Computed properties of RbNaTiF6 (F-43m)

This crystal was modelled from KNaTiF6 (F-43m; itself a randomly generated crystal) by replacing K by Rb.

Method
The geometry is from PBE (VASP, 520 eV cutoff) under symmetry constraints. Single-point runs followed with the hybrid r2SCANh (VASP) and rSCAN (GPAW). Values from the machine-learned potential PET-MAD-S 1.6 follow a separate relaxation.

Computing times, on virtual CPUs of a shared server
Method | k-points | One run
PBE (VASP) | 6×6×6 | not given
rSCAN (GPAW) | 6×6×6 | 4.8 min on 2 CPUs
r2SCANh (VASP) | 3×3×3 | not given
PET-MAD-S 1.6 | n/a | under 1 s on 1 CPU
One run is the wall time to compute the 9-atom cell from scratch, at fixed geometry with those k-points, plus any analysis of its bands, orbitals and charges, which differs between methods.

Structure
The crystal is cubic (F-43m). Its primitive cell in fractional coordinates:
a, b, c = 6.016, 6.016, 6.016 Å; α, β, γ = 60°, 60°, 60°
F 0.5271 0.9729 0.9729
F 0.9729 0.5271 0.9729
F 0.5271 0.5271 0.9729
F 0.9729 0.5271 0.5271
F 0.5271 0.9729 0.5271
F 0.9729 0.9729 0.5271
Na 0.25 0.25 0.25
Rb 0.5 0.5 0.5
Ti 0.75 0.75 0.75

Properties
Property | Method and value
Band gap (eV) | PBE gives 4.76, r2SCANh gives 6.38, rSCAN gives 5.26
Formation energy (eV/atom) | PBE gives −3.237, PET-MAD-S 1.6 gives −3.517
Volume per atom (Å³) | PBE gives 17.11, PET-MAD-S 1.6 gives 16.05
Mean static permittivity | PBE gives 5.9
Bulk modulus (GPa) | PBE gives 30, PET-MAD-S 1.6 gives 35
Mean electronic permittivity | PBE gives 2.09
Shear modulus (GPa) | PBE gives 15, PET-MAD-S 1.6 gives 17
Highest TO phonon at Γ (cm⁻¹) | PBE gives 578, PET-MAD-S 1.6 gives 596

In PBE the gap is nearly direct; the valence edge is mainly F p; the conduction edge is mainly Ti d.

Stability
At 0 K, PBE finds no imaginary vibration at the zone centre.